Relaxed surfaces of Ca5Tl2Bi6 (Pbam)

Miller indices refer to the conventional cell with roughly a = 7.7 Å, b = 23.9 Å, c = 4.6 Å. A slab's termination, or an adsorbate's site, needn't be the most stable one. Unless it was free, the lattice is the bulk crystal's, which may come from another functional.

A (211) slab (48 Bi, 40 Ca and 16 Tl atoms), relaxed in r2SCAN+rVV10 with the first 37 atoms held:
104
Lattice="11.9843 0 0 3.6402 23.6533 0 0 0 26.5396" pbc="T T F"
Ca 7.163 0.959 11.191
Bi 2.831 15.156 11.286
Bi 6.753 7.391 11.48
Tl 9.687 7.837 11.457
Ca 5.961 16.316 11.599
Bi 8.823 17.987 11.639
Ca 11.953 16.786 11.658
Bi 3.84 10.445 11.964
Ca 13.155 8.482 12.129
Ca 7.056 10.56 12.254
Ca 12.941 12.638 12.379
Bi 10.272 10.674 12.545
Bi 5.289 3.132 12.87
Ca 2.159 4.333 12.851
Ca 8.151 4.804 12.909
Bi 7.359 13.729 13.029
Tl 4.425 13.283 13.051
Bi 11.281 5.963 13.223
Ca 6.949 20.16 13.317
Bi 9.832 22.388 13.453
Tl 12.039 1.388 13.602
Bi 9.105 1.814 13.733
Bi 13.351 18.943 13.679
Ca 13.048 22.205 13.706
Tl 10.417 19.37 13.81
Bi 4.28 22.023 13.959
Ca 3.523 0.597 14.095
Bi 11.175 14.794 14.19
Bi 3.113 7.029 14.383
Tl 6.047 7.475 14.361
Ca 14.305 15.954 14.503
Bi 5.183 17.626 14.543
Ca 8.313 16.424 14.562
Bi 12.184 10.083 14.868
Ca 9.515 8.12 15.033
Ca 3.416 10.198 15.158
Ca 9.301 12.276 15.283
Bi 9.119 19.939 7.388
Bi 4.986 22.937 7.518
Tl 7.587 2.046 7.723
Bi 4.653 2.595 7.788
Ca 8.273 23.049 7.836
Bi 11.67 22.598 7.895
Tl 6.258 20.243 8.025
Ca 14.55 20.86 7.968
Ca 10.798 1.128 8.508
Bi 10.507 7.862 8.533
Bi 6.524 15.598 8.453
Tl 1.446 8.234 8.65
Bi 12.642 18.203 8.584
Ca 9.494 16.9 8.661
Ca 3.648 16.926 8.835
Bi 7.4 10.882 9.057
Ca 10.607 11.013 9.33
Ca 4.833 8.961 9.392
Bi 2.134 11.127 9.502
Ca 4.917 13.009 9.675
Bi 11.109 14.167 9.858
Ca 5.829 4.605 9.981
Tl 8.221 13.654 10.033
Bi 9.033 3.382 10.081
Ca 11.738 5.258 10.057
Ca 10.514 20.421 10.327
Bi 3.048 6.397 10.377
Bi 13.279 22.581 10.516
Tl 3.793 1.789 10.567
Bi 4.972 19.278 10.608
Bi 0.827 2.208 10.791
Ca 4.733 22.589 10.761
Tl 14.003 19.55 10.897
Bi 7.98 22.396 11.051
Bi 6.767 10.25 15.417
Bi 1.666 2.763 15.719
Ca 10.549 4.104 15.731
Ca 4.545 4.333 15.753
Tl 12.663 12.91 16.033
Bi 3.644 13.39 15.978
Bi 7.666 5.641 16.095
Ca 3.335 19.819 16.185
Bi 6.022 21.985 16.436
Tl 8.332 0.939 16.622
Bi 9.71 18.677 16.645
Ca 9.482 21.868 16.629
Ca 11.648 0.281 16.79
Bi 5.409 1.377 16.812
Bi 12.718 21.687 16.915
Tl 6.66 18.934 17.032
Bi 7.449 14.435 17.09
Ca 4.674 16.2 17.328
Bi 13.59 17.424 17.322
Tl 2.328 7.107 17.382
Ca 10.888 15.683 17.359
Bi 11.377 6.704 17.545
Ca 5.636 7.709 17.745
Bi 8.401 9.677 17.942
Ca 5.686 11.81 17.929
Ca 11.924 9.828 18.103
Bi 3.161 9.845 18.36
Ca 6.951 3.628 18.461
Ca 0.948 4.086 18.531
Bi 9.989 2.572 18.574
Tl 9.053 12.586 18.774
Bi 3.997 5.049 18.896
Bi 11.956 12.982 18.961

A (061) slab (48 Bi, 40 Ca and 16 Tl atoms), relaxed in r2SCAN+rVV10 with the first 42 atoms held:
104
Lattice="7.5083 0 0 0 36.5535 0 0 0 28.0455" pbc="T T F"
Bi 0.085 2.894 12.118
Bi 3.669 21.171 12.118
Ca 1.747 0.035 12.342
Ca 2.007 18.312 12.342
Ca 0.171 6.202 12.43
Bi 1.526 9.23 12.409
Ca 3.584 24.478 12.43
Bi 2.229 27.507 12.409
Bi 5.983 9.422 12.638
Ca 7.338 12.45 12.617
Bi 5.28 27.699 12.638
Ca 3.925 30.727 12.617
Ca 5.502 0.34 12.705
Ca 5.761 18.617 12.705
Bi 7.423 15.758 12.929
Bi 3.839 34.035 12.929
Tl 5.049 3.947 13.375
Tl 6.214 22.224 13.375
Bi 4.237 13.197 13.508
Bi 7.025 31.473 13.508
Ca 3.754 7.536 14.023
Ca 0 25.813 14.023
Bi 3.271 1.875 14.538
Bi 0.483 20.152 14.538
Tl 2.459 11.124 14.67
Tl 1.295 29.401 14.67
Bi 3.669 17.59 15.116
Bi 0.085 35.867 15.116
Ca 2.007 14.732 15.34
Ca 1.747 33.008 15.34
Ca 0.171 2.621 15.429
Bi 1.526 5.65 15.408
Ca 3.584 20.898 15.429
Bi 2.229 23.926 15.408
Bi 5.983 5.841 15.637
Ca 7.338 8.87 15.616
Bi 5.28 24.118 15.637
Ca 3.925 27.147 15.616
Ca 5.761 15.036 15.704
Ca 5.502 33.313 15.704
Bi 7.423 12.178 15.928
Bi 3.839 30.454 15.928
Bi 6.341 20.35 7.667
Bi 6.6 1.195 8.017
Tl 1.736 36.082 7.998
Ca 0.1 33.067 8.253
Bi 0.265 6.374 9.199
Bi 1.571 12.77 9.186
Tl 3.919 19.218 9.237
Bi 3.384 24.842 9.215
Bi 5.334 31.069 9.316
Ca 1.527 3.301 9.352
Bi 6.119 12.571 9.413
Bi 2.265 31.078 9.356
Ca 1.802 21.884 9.468
Ca 7.47 9.637 9.591
Bi 0.449 18.837 9.615
Ca 3.82 28.065 9.61
Ca 7.196 15.577 9.656
Bi 3.881 1.036 9.815
Ca 5.547 3.903 9.834
Ca 4.039 34.097 9.811
Ca 5.554 22.539 9.868
Tl 6.344 26.091 9.932
Tl 4.921 7.655 10.007
Bi 7.041 35.381 10.263
Bi 4.357 16.622 10.648
Ca 3.799 11.159 11.049
Ca 7.473 29.455 11.068
Bi 3.144 5.501 11.269
Bi 0.454 23.931 11.429
Tl 2.375 14.565 11.551
Tl 1.211 33.069 11.626
Tl 4.965 0.279 16.42
Tl 6.129 18.783 16.495
Bi 4.208 9.417 16.616
Bi 6.898 27.847 16.777
Ca 3.718 3.893 16.978
Ca 0.045 22.189 16.997
Bi 0.603 16.726 17.397
Bi 3.287 34.52 17.783
Tl 1.167 25.693 18.038
Tl 2.59 7.258 18.114
Ca 1.8 10.809 18.177
Ca 1.793 29.445 18.211
Bi 0.127 32.312 18.231
Ca 0.285 35.805 18.235
Ca 0.066 5.283 18.436
Bi 4.204 14.511 18.431
Ca 3.442 17.771 18.389
Ca 3.716 23.712 18.454
Ca 5.556 11.464 18.578
Bi 2.365 20.777 18.632
Bi 1.58 2.279 18.73
Bi 6.019 2.27 18.69
Ca 5.281 30.047 18.693
Bi 7.138 8.507 18.83
Tl 0.165 14.13 18.808
Bi 4.019 26.974 18.846
Bi 5.325 20.579 18.859
Ca 3.854 0.282 19.792
Bi 2.846 32.153 20.029
Tl 5.49 33.82 20.047
Bi 2.587 12.998 20.379
